Relaxed crystal structures

SrSbO2I (Cmcm), relaxed in HSE06:
{"group": "Cmcm", "cell": {"a": 5.823, "b": 13.824, "c": 5.552}, "sites": [["Sr", "4c", 0, 0.0999, 0.25], ["Sb", "4c", 0, 0.4337, 0.25], ["O", "8e", 0.2803, 0, 0], ["I", "4c", 0, 0.756, 0.25]]}

BiCdO2I (Cmcm), relaxed in HSE06:
{"group": "Cmcm", "cell": {"a": 5.78, "b": 13.408, "c": 5.518}, "sites": [["Cd", "4c", 0, 0.0709, 0.25], ["Bi", "4c", 0, 0.4173, 0.25], ["O", "8e", 0.2675, 0, 0], ["I", "4c", 0, 0.7699, 0.25]]}

BiCdO2I (P21/m), relaxed in HSE06:
{"group": "P2_1/m", "cell": {"a": 7.642, "b": 4.242, "c": 7.245, "beta": 91.53}, "sites": [["Cd", "2e", 0.8753, 0.75, 0.116], ["Bi", "2e", 0.388, 0.75, 0.1618], ["O", "2e", 0.8525, 0.25, -0.0081], ["O", "2e", 0.4036, 0.25, 0.0436], ["I", "2e", 0.2348, 0.25, 0.5222]]}

BaBiO2I (Cmcm), relaxed in HSE06:
{"group": "Cmcm", "cell": {"a": 6.09, "b": 14.433, "c": 5.831}, "sites": [["Ba", "4c", 0, 0.1, 0.25], ["Bi", "4c", 0, 0.4328, 0.25], ["O", "8e", 0.2795, 0, 0], ["I", "4c", 0, 0.7531, 0.25]]}

BaCuO2I (Cmcm), relaxed in HSE06:
{"group": "Cmcm", "cell": {"a": 5.932, "b": 15.089, "c": 5.377}, "sites": [["Ba", "4c", 0, 0.1103, 0.25], ["Cu", "4c", 0, 0.4958, 0.25], ["O", "8e", 0.2934, 0, 0], ["I", "4c", 0, 0.7386, 0.25]]}

SrCuO2I (Cmcm), relaxed in HSE06:
{"group": "Cmcm", "cell": {"a": 5.705, "b": 14.019, "c": 5.354}, "sites": [["Sr", "4c", 0, 0.1077, 0.25], ["Cu", "4c", 0, 0.4937, 0.25], ["O", "8e", 0.2845, 0, 0], ["I", "4c", 0, 0.746, 0.25]]}

BiPdO2I (Cmcm), relaxed in HSE06:
{"group": "Cmcm", "cell": {"a": 5.604, "b": 13.236, "c": 5.545}, "sites": [["Bi", "4c", 0, 0.0989, 0.25], ["Pd", "4c", 0, 0.4792, 0.25], ["O", "8e", 0.2397, 0, 0], ["I", "4c", 0, 0.7513, 0.25]]}

TlBaO2I (Cmcm), relaxed in HSE06:
{"group": "Cmcm", "cell": {"a": 6.326, "b": 13.628, "c": 6.259}, "sites": [["Ba", "4c", 0, 0.1043, 0.25], ["Tl", "4c", 0, 0.4832, 0.25], ["O", "8e", 0.2654, 0, 0], ["I", "4c", 0, 0.7438, 0.25]]}

PbSbO2I (Cmcm), relaxed in HSE06:
{"group": "Cmcm", "cell": {"a": 5.789, "b": 13.827, "c": 5.542}, "sites": [["Pb", "4c", 0, 0.1019, 0.25], ["Sb", "4c", 0, 0.4314, 0.25], ["O", "8e", 0.2796, 0, 0], ["I", "4c", 0, 0.7557, 0.25]]}

RaCuO2I (Cmcm), relaxed in HSE06:
{"group": "Cmcm", "cell": {"a": 6.047, "b": 15.682, "c": 5.388}, "sites": [["Ra", "4c", 0, 0.111, 0.25], ["Cu", "4c", 0, 0.4964, 0.25], ["O", "8e", 0.2977, 0, 0], ["I", "4c", 0, 0.7363, 0.25]]}

NaBa2IO6 (Fm-3m), relaxed in HSE06:
{"group": "Fm-3m", "cell": {"a": 8.348}, "sites": [["Ba", "8c", 0.25, 0.25, 0.25], ["Na", "4b", 0.5, 0.5, 0.5], ["I", "4a", 0, 0, 0], ["O", "24e", 0.2241, 0, 0]]}

NaRa2IO6 (Fm-3m), relaxed in HSE06:
{"group": "Fm-3m", "cell": {"a": 8.493}, "sites": [["Ra", "8c", 0.25, 0.25, 0.25], ["Na", "4b", 0.5, 0.5, 0.5], ["I", "4a", 0, 0, 0], ["O", "24e", 0.2211, 0, 0]]}

BiSnO2I (Cmcm), relaxed in HSE06:
{"group": "Cmcm", "cell": {"a": 5.646, "b": 13.56, "c": 5.634}, "sites": [["Sn", "4c", 0, 0.0865, 0.25], ["Bi", "4c", 0, 0.4165, 0.25], ["O", "8e", 0.2567, 0, 0], ["I", "4c", 0, 0.752, 0.25]]}

BiHgO2I (P21/m), relaxed in HSE06:
{"group": "P2_1/m", "cell": {"a": 7.669, "b": 4.323, "c": 7.69, "beta": 90.22}, "sites": [["Hg", "2e", 0.9257, 0.75, 0.1637], ["Bi", "2e", 0.3847, 0.75, 0.1397], ["O", "2e", 0.8548, 0.25, 0.0015], ["O", "2e", 0.4229, 0.25, 0.0575], ["I", "2e", 0.2553, 0.25, 0.548]]}

SrAuO2I (Cmcm), relaxed in HSE06:
{"group": "Cmcm", "cell": {"a": 5.783, "b": 13.679, "c": 5.867}, "sites": [["Sr", "4c", 0, 0.1098, 0.25], ["Au", "4c", 0, 0.4909, 0.25], ["O", "8e", 0.2673, 0, 0], ["I", "4c", 0, 0.758, 0.25]]}

PbBiO2I (P4/mmm), relaxed in HSE06:
{"group": "P4/mmm", "cell": {"a": 4.022, "c": 13.941}, "sites": [["I", "1a", 0, 0, 0], ["Pb", "2h", 0.5, 0.5, 0.161], ["O", "4i", 0, 0.5, 0.259], ["Bi", "2g", 0, 0, 0.3323], ["I", "1d", 0.5, 0.5, 0.5]]}

PbBiO2I (P4/nmm), relaxed in HSE06:
{"group": "P4/nmm", "origin": 2, "cell": {"a": 3.984, "c": 15.757}, "sites": [["O", "2a", 0.75, 0.25, 0], ["Bi", "2c", 0.25, 0.25, 0.0771], ["I", "2c", 0.75, 0.75, 0.1952], ["Pb", "2c", 0.25, 0.25, 0.4251], ["O", "2b", 0.75, 0.25, 0.5]]}

PbSbO2I (P4/mmm), relaxed in r2SCAN:
{"group": "P4/mmm", "cell": {"a": 3.938, "c": 13.916}, "sites": [["I", "1a", 0, 0, 0], ["Pb", "2h", 0.5, 0.5, 0.1641], ["O", "4i", 0, 0.5, 0.2652], ["Sb", "2g", 0, 0, 0.3354], ["I", "1d", 0.5, 0.5, 0.5]]}

PbBiO2I (I4mm), relaxed in HSE06:
{"group": "I4mm", "cell": {"a": 4.016, "c": 14.006}, "sites": [["I", "2a", 0, 0, 0], ["Pb", "2a", 0, 0, 0.6729], ["O", "4b", 0, 0.5, 0.2671], ["Bi", "2a", 0, 0, 0.343]]}

PbBiO2I (C2/m), relaxed in HSE06:
{"group": "C2/m", "cell": {"a": 14.47, "b": 4.086, "c": 8.066, "beta": 106.81}, "sites": [["Pb", "4i", 0.3398, 0, 0.1667], ["Bi", "4i", 0.3307, 0, 0.6666], ["O", "4i", 0.746, 0, 0.1412], ["O", "4i", 0.7591, 0, 0.6108], ["I", "2a", 0, 0, 0], ["I", "2c", 0, 0, 0.5]]}
